Relaxed structures: P63/mmc MoTe2(0001) on F-43m YNiBi(110)

8 cells of MoTe2(0001) on 3 of YNiBi(110), with [1-100] along [001]; the film is strained by +4.7% and −3.9% in the plane and +0.2% along its normal. The learned potential PET-MAD placed the film on the substrate, for up to three pairs of terminations. DFT then relaxed up to 6 Å on each side of the interface, with the rest of the substrate held and the rest of the film rigid, and the same atoms of each slab alone.

The interface (30 Bi, 32 Mo, 30 Ni, 64 Te and 30 Y atoms), relaxed in r2SCAN+rVV10:
186
Lattice="0 6.4275 0 -13.6348 0 0 0 0 61.44" pbc="T T F"
Bi -11.362 0.04 6.649
Bi -6.817 0.04 6.649
Bi -2.272 0.04 6.649
Y -11.365 3.206 6.82
Y -6.82 3.206 6.82
Y -2.275 3.206 6.82
Ni -9.093 1.529 6.974
Ni -4.548 1.529 6.974
Ni -0.004 1.529 6.974
Ni -11.363 4.821 9.027
Ni -6.818 4.821 9.027
Ni -2.273 4.821 9.027
Y -9.091 6.426 9.037
Y -4.546 6.426 9.037
Y -0.001 6.426 9.037
Bi -9.092 3.231 9.057
Bi -4.548 3.231 9.057
Bi -0.003 3.231 9.057
Bi -11.362 0 11.334
Bi -6.817 0 11.334
Bi -2.272 0 11.334
Ni -9.09 1.607 11.334
Ni -4.545 1.607 11.334
Ni 0 1.607 11.334
Y -11.362 3.214 11.334
Y -6.817 3.214 11.334
Y -2.272 3.214 11.334
Y -9.09 0 13.606
Y -4.545 0 13.606
Y 0 0 13.606
Bi -9.09 3.214 13.606
Bi -4.545 3.214 13.606
Bi 0 3.214 13.606
Ni -11.362 4.821 13.606
Ni -6.817 4.821 13.606
Ni -2.272 4.821 13.606
Bi -11.362 0 15.879
Bi -6.817 0 15.879
Bi -2.272 0 15.879
Ni -9.09 1.607 15.879
Ni -4.545 1.607 15.879
Ni 0 1.607 15.879
Y -11.362 3.214 15.879
Y -6.817 3.214 15.879
Y -2.272 3.214 15.879
Y -9.09 0 18.151
Y -4.545 0 18.151
Y 0 0 18.151
Bi -9.09 3.214 18.151
Bi -4.545 3.214 18.151
Bi 0 3.214 18.151
Ni -11.362 4.821 18.151
Ni -6.817 4.821 18.151
Ni -2.272 4.821 18.151
Bi -11.362 0 20.424
Bi -6.817 0 20.424
Bi -2.272 0 20.424
Ni -9.09 1.607 20.424
Ni -4.545 1.607 20.424
Ni 0 1.607 20.424
Y -11.362 3.214 20.424
Y -6.817 3.214 20.424
Y -2.272 3.214 20.424
Y -9.09 0.001 22.74
Bi -13.619 3.211 22.668
Bi -9.09 3.211 22.684
Bi -4.561 3.211 22.669
Ni -11.354 4.841 22.697
Ni -6.827 4.841 22.698
Ni -2.273 4.842 22.667
Y -13.623 6.42 22.704
Y -4.558 6.421 22.704
Ni -13.633 1.597 24.932
Ni -4.549 1.597 24.932
Y -2.273 3.227 24.874
Bi -2.274 0.032 24.97
Ni -9.091 1.61 25.005
Y -11.348 3.262 24.961
Y -6.834 3.261 24.961
Bi -6.805 0.049 25.057
Bi -11.376 0.05 25.057
Bi -4.507 3.35 27.027
Bi -0.041 3.349 27.028
Bi -9.092 3.374 27.153
Ni -2.274 4.889 27.197
Y -0.075 0.147 27.35
Ni -11.467 4.879 27.305
Ni -6.716 4.879 27.309
Y -9.09 0.138 27.394
Y -4.473 0.147 27.351
Te -2.281 5 29.677
Te -12.324 4.965 29.846
Te -5.876 4.965 29.843
Te -10.783 1.676 29.968
Te -7.418 1.675 29.968
Te -3.979 1.665 30.07
Te -0.588 1.665 30.069
Te -9.101 4.998 30.235
Mo -2.282 3.12 31.619
Mo -12.423 2.894 31.701
Mo -5.779 2.896 31.7
Mo -3.97 5.797 31.66
Mo -0.597 5.799 31.662
Mo -9.101 2.732 31.801
Mo -10.902 6.125 31.871
Mo -7.297 6.125 31.87
Te -3.923 1.68 33.323
Te -0.644 1.68 33.325
Te -10.857 1.779 33.621
Te -7.344 1.779 33.62
Te -12.557 4.893 33.589
Te -9.1 4.946 33.56
Te -5.643 4.893 33.588
Te -2.283 4.942 33.584
Te -12.513 2.904 37.041
Te -9.104 2.904 37.041
Te -5.696 2.904 37.041
Te -2.287 2.904 37.041
Te -10.809 6.118 37.041
Te -7.4 6.118 37.041
Te -3.991 6.118 37.041
Te -0.583 6.118 37.041
Mo -10.809 1.803 38.836
Mo -7.4 1.803 38.836
Mo -3.992 1.803 38.836
Mo -0.583 1.803 38.836
Mo -12.513 5.016 38.836
Mo -9.105 5.016 38.836
Mo -5.696 5.016 38.836
Mo -2.287 5.016 38.836
Te -12.513 2.905 40.629
Te -9.104 2.905 40.629
Te -5.696 2.905 40.629
Te -2.287 2.905 40.629
Te -10.809 6.119 40.629
Te -7.4 6.119 40.629
Te -3.991 6.119 40.629
Te -0.583 6.119 40.629
Te -10.809 1.794 44.174
Te -7.4 1.794 44.174
Te -3.991 1.794 44.174
Te -0.583 1.794 44.174
Te -12.513 5.008 44.174
Te -9.104 5.008 44.174
Te -5.696 5.008 44.174
Te -2.287 5.008 44.174
Mo -12.514 2.895 45.969
Mo -9.105 2.895 45.969
Mo -5.697 2.895 45.969
Mo -2.288 2.895 45.969
Mo -10.81 6.109 45.969
Mo -7.401 6.109 45.969
Mo -3.992 6.109 45.969
Mo -0.584 6.109 45.969
Te -10.809 1.795 47.763
Te -7.4 1.795 47.763
Te -3.991 1.795 47.763
Te -0.583 1.795 47.763
Te -12.513 5.008 47.763
Te -9.104 5.008 47.763
Te -5.696 5.008 47.763
Te -2.287 5.008 47.763
Te -12.516 2.966 51.267
Te -9.107 2.966 51.267
Te -5.698 2.966 51.267
Te -2.29 2.966 51.267
Te -10.811 6.18 51.267
Te -7.403 6.18 51.267
Te -3.994 6.18 51.267
Te -0.585 6.18 51.267
Mo -10.814 1.863 53.058
Mo -7.405 1.863 53.058
Mo -3.997 1.863 53.058
Mo -0.588 1.863 53.058
Mo -12.518 5.076 53.058
Mo -9.11 5.076 53.058
Mo -5.701 5.076 53.058
Mo -2.292 5.076 53.058
Te -12.516 2.966 54.847
Te -9.107 2.966 54.847
Te -5.699 2.966 54.847
Te -2.29 2.966 54.847
Te -10.812 6.18 54.847
Te -7.403 6.18 54.847
Te -3.994 6.18 54.847
Te -0.586 6.18 54.847

The strained slab of P63/mmc MoTe2(0001) alone (32 Mo and 64 Te atoms), relaxed in r2SCAN+rVV10:
96
Lattice="0 6.4275 0 -13.6348 0 0 0 0 38.4" pbc="T T F"
Te -10.81 1.743 6.763
Te -7.402 1.743 6.763
Te -3.993 1.743 6.763
Te -0.584 1.743 6.763
Te -12.515 4.956 6.763
Te -9.106 4.956 6.763
Te -5.697 4.956 6.763
Te -2.288 4.956 6.763
Mo -12.517 2.847 8.55
Mo -9.108 2.847 8.55
Mo -5.7 2.847 8.55
Mo -2.291 2.847 8.55
Mo -10.812 6.061 8.55
Mo -7.404 6.061 8.55
Mo -3.995 6.061 8.551
Mo -0.586 6.061 8.55
Te -10.812 1.742 10.342
Te -7.403 1.742 10.342
Te -3.994 1.742 10.342
Te -0.586 1.742 10.342
Te -12.516 4.956 10.342
Te -9.107 4.956 10.342
Te -5.699 4.956 10.342
Te -2.29 4.956 10.342
Te -12.512 2.938 13.831
Te -9.104 2.938 13.831
Te -5.695 2.938 13.831
Te -2.286 2.938 13.831
Te -10.808 6.152 13.831
Te -7.399 6.152 13.831
Te -3.991 6.152 13.831
Te -0.582 6.152 13.831
Mo -10.808 1.837 15.625
Mo -7.4 1.837 15.625
Mo -3.991 1.837 15.625
Mo -0.582 1.837 15.625
Mo -12.513 5.05 15.625
Mo -9.104 5.05 15.625
Mo -5.695 5.05 15.625
Mo -2.287 5.05 15.625
Te -12.512 2.939 17.419
Te -9.104 2.939 17.419
Te -5.695 2.939 17.419
Te -2.286 2.939 17.419
Te -10.808 6.153 17.419
Te -7.399 6.153 17.419
Te -3.991 6.153 17.419
Te -0.582 6.153 17.419
Te -10.808 1.828 20.964
Te -7.399 1.828 20.964
Te -3.991 1.828 20.964
Te -0.582 1.828 20.964
Te -12.512 5.041 20.964
Te -9.104 5.041 20.964
Te -5.695 5.041 20.964
Te -2.286 5.041 20.964
Mo -12.513 2.929 22.759
Mo -9.105 2.929 22.759
Mo -5.696 2.929 22.759
Mo -2.287 2.929 22.759
Mo -10.809 6.143 22.759
Mo -7.4 6.143 22.759
Mo -3.992 6.143 22.759
Mo -0.583 6.143 22.759
Te -10.808 1.829 24.553
Te -7.399 1.829 24.553
Te -3.99 1.829 24.553
Te -0.582 1.829 24.553
Te -12.512 5.042 24.553
Te -9.104 5.042 24.553
Te -5.695 5.042 24.553
Te -2.286 5.042 24.553
Te -12.515 3 28.057
Te -9.106 3 28.057
Te -5.698 3 28.057
Te -2.289 3 28.057
Te -10.811 6.214 28.057
Te -7.402 6.214 28.057
Te -3.993 6.214 28.057
Te -0.585 6.214 28.057
Mo -10.813 1.897 29.848
Mo -7.405 1.897 29.848
Mo -3.996 1.897 29.848
Mo -0.587 1.897 29.848
Mo -12.518 5.11 29.848
Mo -9.109 5.11 29.848
Mo -5.7 5.11 29.848
Mo -2.292 5.11 29.848
Te -12.515 3 31.637
Te -9.107 3 31.637
Te -5.698 3 31.637
Te -2.289 3 31.637
Te -10.811 6.213 31.637
Te -7.402 6.213 31.637
Te -3.994 6.213 31.637
Te -0.585 6.213 31.637
